Relaxed structures from a DFT study of Al on Li's site paired with one Li vacancy in Al3Li (Pm-3m)

They can include metastable forms and reference structures, such as a clean host or a free molecule. Learned potentials proposed many of the starting structures, and made any amorphous part.

A periodic cell (Al82Li25), relaxed in r2SCAN:
107
Lattice="12.0029 0 0 0 12.0029 0 0 0 12.0029" pbc="T T T"
Al 0 0.037 0.018
Al 1.976 5.972 -0.001
Al 6.002 6.004 0
Al 10.028 5.972 -0.001
Li 0.001 7.987 0
Li 3.997 7.995 0.001
Li 8.007 7.995 0.001
Al 2.001 10.002 -0.001
Al 10.003 10.002 0
Al 2.014 0.013 1.985
Al 9.989 0.013 1.984
Li 0 2.045 1.954
Al 4.017 2.003 1.997
Al 7.986 2.002 1.997
Al 2.009 4.003 1.986
Al 6.002 4.008 2.002
Al 9.995 4.003 1.986
Al 0.001 5.963 1.964
Al 3.998 5.996 1.996
Al 8.006 5.996 1.996
Al 2.006 7.996 1.994
Al 6.002 8.001 1.998
Al 9.999 7.996 1.994
Al 0.001 10.006 1.997
Al 3.998 10.008 1.996
Al 8.006 10.008 1.997
Al 6.002 11.996 1.995
Li 4.009 0.001 3.998
Li 7.995 0.001 3.998
Al 2.015 2.014 3.986
Al 6.002 2.004 4.007
Al 9.989 2.014 3.986
Al 0.001 3.981 3.963
Li 4.016 4.003 3.996
Li 7.989 4.003 3.996
Al 2.002 6.003 3.994
Al 6.002 5.997 3.998
Al 10.003 6.002 3.993
Li 0.001 7.999 3.989
Li 4.004 8.002 3.996
Li 8 8.002 3.996
Al 2.002 9.999 3.996
Al 6.002 10 3.995
Al 10.003 9.999 3.996
Li 0.001 11.998 4.005
Al 2.002 0.003 6.003
Al 6.002 0.004 6.003
Al 10.003 0.003 6.003
Al 0.001 2.002 5.996
Al 3.998 2.003 5.995
Al 8.007 2.003 5.995
Al 2.001 4 6
Al 6.002 4.003 5.997
Al 10.004 4 6
Al 0.001 5.998 5.997
Al 4.003 5.999 6
Al 8.002 5.999 6
Al 2 7.996 6.001
Al 6.002 7.993 5.995
Al 10.005 7.996 6.001
Al 0.001 10.001 6.002
Al 3.997 10.005 5.998
Al 8.007 10.005 5.997
Li 0.001 0.011 8.003
Li 4.004 0.004 8
Li 8 0.004 8
Al 2.006 2.005 8.006
Al 6.002 2.002 8.001
Al 9.999 2.005 8.006
Li 0.001 4 8.015
Li 3.997 3.998 8.007
Li 8.008 3.998 8.007
Al 1.997 5.997 8.003
Al 6.002 5.995 7.998
Al 10.008 5.996 8.004
Li 0.001 7.993 8.01
Li 4.004 8.001 8.002
Li 8 8.001 8.002
Al 2 10.002 8.006
Al 6.002 10.007 8.009
Al 10.005 10.002 8.006
Al 2.002 0.006 9.999
Al 6.002 0.001 10.005
Al 10.003 0.006 10
Al 0.001 2.036 10.039
Al 3.998 2.003 10.006
Al 8.006 2.003 10.006
Al 1.976 4.001 10.029
Al 6.002 3.999 9.998
Al 10.028 4 10.03
Al 0.001 5.971 10.032
Al 3.997 5.995 10.007
Al 8.008 5.995 10.007
Al 1.997 7.999 10.006
Al 6.002 8.005 10.007
Al 10.008 7.999 10.006
Al 0.001 10.006 10.005
Al 4.003 10.003 10.003
Al 8.002 10.003 10.003
Li 4.015 0.004 11.999
Li 7.989 0.003 11.999
Al 2.009 2.014 11.999
Al 6.002 1.997 11.995
Al 9.995 2.014 11.999
Li 4.01 4.003 11.999
Li 7.995 4.003 11.999
Al 6.002 10.005 12

A periodic cell (Al82Li25), relaxed in r2SCAN:
107
Lattice="12.0029 0 0 0 12.0029 0 0 0 12.0029" pbc="T T T"
Al 0.035 0.001 0.006
Li 7.969 0 0.005
Al 9.994 2.001 0.001
Li 7.985 3.997 0.001
Al 5.997 6.001 0
Al 9.997 6.001 -0.001
Li 7.985 8.006 0.001
Al 9.994 10.002 0.001
Li 2.046 0 1.958
Al 5.939 -0.001 1.965
Al 9.995 0 1.995
Al 0.021 2.002 1.992
Al 4.008 2.021 1.981
Al 7.985 2.003 1.994
Al 2.004 4.013 1.997
Al 5.989 3.999 1.997
Al 10 3.993 1.996
Al 4.004 6.001 1.999
Al 7.995 6.001 1.998
Al 11.993 6.001 1.997
Al 2.004 7.989 1.997
Al 5.99 8.003 1.997
Al 10 8.009 1.996
Al 0.021 10.001 1.991
Al 4.008 9.981 1.98
Al 7.986 9.999 1.994
Al 0.029 -0.001 3.981
Li 4.011 0 3.995
Li 7.969 -0.001 3.983
Al 2.009 2.017 3.987
Al 5.996 2.001 3.998
Al 9.994 2.001 3.992
Li 0.004 4.013 3.995
Li 4.006 4.012 3.997
Li 7.993 4.003 3.995
Al 2.001 6.001 4.005
Al 5.998 6.001 3.997
Al 9.999 6.001 3.995
Li 0.004 7.989 3.995
Li 4.006 7.99 3.997
Li 7.993 7.998 3.995
Al 2.01 9.986 3.987
Al 5.996 10.001 3.998
Al 9.993 10.002 3.992
Al 2.007 -0.001 6.001
Al 6.002 -0.001 6.001
Al 10.003 -0.001 5.993
Al 0.006 1.996 6
Al 4.004 2.007 6.004
Al 7.994 1.998 6.001
Al 2.01 3.999 5.996
Al 5.996 4.002 6
Al 10 3.995 5.998
Al 0.005 6.001 5.995
Al 4.005 6.001 6.003
Al 7.992 6.001 5.996
Al 2.01 8.003 5.996
Al 5.996 8 6
Al 10 8.007 5.997
Al 0.005 10.007 6
Al 4.004 9.995 6.004
Al 7.994 10.004 6
Li 0.013 0 8.01
Li 4.006 0 8.011
Li 7.984 -0.001 8.01
Al 2.011 2.005 8.006
Al 5.994 1.997 8.006
Al 9.997 1.997 8.004
Li 0.006 4.004 8.001
Li 4.003 3.997 8.008
Li 7.996 4.001 8.002
Al 2.007 6.001 8.002
Al 5.996 6.001 8.003
Al 10.006 6.001 8.005
Li 0.006 7.998 8.001
Li 4.003 8.006 8.008
Li 7.996 8.001 8.002
Al 2.011 9.997 8.006
Al 5.994 10.005 8.006
Al 9.997 10.005 8.004
Al 2.036 0 10.036
Al 5.969 0 10.034
Al 10.003 0 10.009
Al 0.006 1.997 10.001
Al 4.002 1.983 10.029
Al 7.991 1.995 10.006
Al 2.009 4 10.006
Al 5.992 3.999 10.007
Al 9.998 3.997 10.003
Al 0.005 6.002 10.006
Al 4.004 6.002 10
Al 7.992 6.001 10.006
Al 2.009 8.003 10.006
Al 5.992 8.003 10.007
Al 9.998 8.005 10.003
Al 0.006 10.006 10.001
Al 4.002 10.02 10.029
Al 7.991 10.007 10.006
Al 2.023 2.01 11.999
Al 5.966 1.977 12.001
Li 0.004 4.013 12
Li 4.005 4.011 12.001
Al 1.999 6.002 11.996
Li 0.004 7.99 12.001
Li 4.005 7.991 12.001
Al 2.023 9.993 11.999
Al 5.966 10.025 12.001

A periodic cell (Al82Li25), relaxed in r2SCAN:
107
Lattice="12.0029 0 0 0 12.0029 0 0 0 12.0029" pbc="T T T"
Al 0.003 0.026 0.013
Li 7.985 0.008 0.002
Al 2.009 2 0
Al 9.998 1.998 0.011
Li 7.989 3.997 0
Al 5.999 5.996 -0.001
Al 10.001 5.997 0
Li 4.006 7.997 0.001
Li 7.995 7.997 0.003
Al 2.007 9.999 -0.001
Al 10 9.999 0.002
Al 10.011 0.016 2
Li 0.052 1.998 2.034
Al 3.999 2.003 1.973
Al 7.985 2 2.005
Al 2.023 4.024 1.977
Al 5.994 4.004 2.003
Al 9.996 3.993 2.007
Al 4.006 5.994 1.999
Al 8 5.988 2.005
Al 11.999 6.013 1.993
Al 2.015 8 1.992
Al 6.002 7.999 2.003
Al 9.993 7.999 2.004
Al 4.005 10.003 1.996
Al 8.005 10.009 2.002
Al 12.001 9.977 1.994
Al 2.005 11.985 1.968
Al 5.992 11.996 1.999
Al 0.042 0 4.01
Li 3.968 0.04 4.002
Li 7.982 0.013 3.999
Al 5.967 2.002 4.004
Al 10.019 2.004 3.991
Al 0.045 3.996 3.997
Li 3.971 3.959 4.002
Li 7.981 3.989 4
Al 2.014 6.006 4.002
Al 5.996 5.987 4
Al 10.011 5.993 3.996
Li 0.008 7.994 3.999
Li 4.013 7.997 3.996
Li 7.993 7.997 3.999
Al 2.011 9.989 4.002
Al 5.998 10.009 3.998
Al 10.01 10.004 3.994
Al 1.998 0.013 6.014
Al 5.998 0.002 6.002
Al 9.994 0.009 6.004
Al 0.039 2.001 5.976
Al 4.004 2.003 6.032
Al 7.992 2.004 6.003
Al 2.003 3.99 6.01
Al 5.997 4.001 6.002
Al 9.994 3.993 6.005
Al 0.004 6.005 6
Al 4.005 5.995 6.001
Al 7.997 5.992 5.995
Al 2.008 7.999 6.006
Al 5.997 7.996 5.993
Al 10.008 7.999 5.991
Al 0.001 9.995 5.998
Al 4.004 10.005 5.999
Al 8 10.008 5.996
Li 4.007 0.005 8.01
Li 7.994 0.013 8.001
Li 12.001 0.004 8.002
Al 2 2.002 8.009
Al 5.985 2.004 7.991
Al 10.007 2.002 7.988
Li 0 4.001 8.008
Li 4.005 4 8.009
Li 7.996 3.991 8.001
Al 2.007 5.988 7.99
Al 5.998 5.994 7.997
Al 10.002 5.996 7.999
Li 0.005 7.998 8.004
Li 4.002 8.002 7.996
Li 8.003 8.001 7.99
Al 2.004 10.014 7.994
Al 5.998 10.011 8.002
Al 10 10.005 7.999
Al 1.997 0.001 9.998
Al 5.998 0.009 10.006
Al 10.001 0.007 9.999
Al 4.005 2.003 10.005
Al 8.004 2.003 10.009
Al 11.997 2.002 10.003
Al 2.002 4.007 9.997
Al 5.998 3.994 10
Al 9.997 3.997 9.998
Al 0.005 5.998 9.996
Al 4.004 5.998 9.996
Al 7.996 5.991 10.001
Al 2.008 8 9.993
Al 5.997 8.002 10.002
Al 10.009 8.001 10.003
Al 0.006 10.011 10.004
Al 4.003 10.002 9.999
Al 7.995 10.01 10.002
Li 4.019 0.001 11.99
Al 5.989 1.999 11.998
Li -0.001 4.013 11.992
Li 4.018 4.005 11.988
Al 2.009 5.996 12
Li 0.009 7.989 11.992
Al 5.999 10.007 12.001

A periodic cell (Al82Li25), relaxed in r2SCAN:
107
Lattice="12.0029 0 0 0 12.0029 0 0 0 12.0029" pbc="T T T"
Li 7.984 0.004 0
Al 0 0.062 0.04
Al 2.005 1.994 0.013
Al 9.991 1.995 0.012
Li 7.991 3.997 0.001
Li 12.001 3.981 0.023
Al 6.002 5.996 -0.001
Al 10.004 5.996 0.001
Li 4.007 7.996 0.003
Li 7.999 7.996 0.005
Al 10.002 10 -0.001
Al 10.021 0.031 1.993
Al 4.003 2 1.98
Al 7.993 1.999 2.003
Al 2.026 4.026 1.983
Al 5.999 4.003 2.002
Al 9.993 3.989 2.006
Al 4.005 5.995 1.997
Al 8.005 5.986 2.004
Al 12.001 6.01 1.994
Al 2.013 8 1.99
Al 6.004 7.998 2
Al 9.994 7.999 2.001
Al 0 9.985 1.99
Al 3.998 10.008 1.992
Al 8.015 10.017 1.998
Al 1.998 11.996 1.967
Al 5.999 11.995 1.998
Al 0.006 -0.001 3.981
Li 4.002 0.004 3.999
Li 7.988 0.009 3.999
Li 1.966 2.002 3.951
Al 5.981 2.001 4.006
Al 10.033 2.005 3.969
Al 0.007 3.994 3.956
Li 4.007 3.996 4.002
Li 7.983 3.993 4.002
Al 2.013 6.011 4.004
Al 6.003 5.993 3.999
Al 10.001 6.003 3.998
Li 0.005 7.995 3.996
Li 4.015 7.999 3.993
Li 7.992 7.999 3.995
Al 2.01 9.985 4
Al 6.005 10.004 3.996
Al 10.002 9.995 3.994
Al 1.996 0.008 6.01
Al 6.002 0.003 6.001
Al 9.996 0.01 6.007
Al 0.014 2.003 5.991
Al 3.998 2.004 6.017
Al 8.005 2.005 5.995
Al 2 3.996 6.005
Al 6.001 3.999 6.003
Al 9.994 3.994 6.006
Al 0.005 5.995 5.99
Al 4.005 5.998 6.003
Al 7.997 5.995 5.998
Al 2.006 7.998 6.007
Al 6 7.995 5.993
Al 10.007 7.998 5.992
Al 0.004 10.005 5.991
Al 4.003 10.002 6
Al 8.001 10.006 5.997
Li 0.001 0.009 8.005
Li 4.006 0.008 8.008
Li 7.993 0.013 8.001
Al 1.998 2.002 8.016
Al 5.987 2.003 7.994
Al 9.997 2.003 8.001
Li 0.002 3.998 8.011
Li 4.002 3.996 8.011
Li 7.997 3.991 8.003
Al 2.006 5.991 7.996
Al 5.999 5.992 8
Al 10.005 5.993 7.998
Li 0.002 7.998 8.004
Li 4.004 8.001 8
Li 8.007 8 7.995
Al 2.004 10.01 8
Al 5.999 10.012 8.005
Al 10.003 10.008 8.001
Al 5.999 0.009 10.006
Al 10 0.004 9.999
Al 4.002 2.001 10.013
Al 8.01 2.001 10.015
Al 11.998 2.001 10.014
Al 2 4.005 10.005
Al 5.998 3.993 10.002
Al 10 3.998 10.003
Al 0.004 5.994 10.004
Al 4.003 5.995 10.002
Al 8 5.99 10.005
Al 2.006 8.001 9.998
Al 6 8.001 10.006
Al 10.008 8.002 10.006
Al 0.004 10.019 10.014
Al 4.006 10 10
Al 7.996 10.006 10.003
Al 1.999 12 10.001
Al 5.992 1.998 11.998
Li 4.014 4.002 11.99
Al 2.006 5.997 12
Li 0.007 7.991 11.996
Al 2.007 9.998 11.998
Al 6.002 10.005 12.001
Li 4.02 12.001 11.988
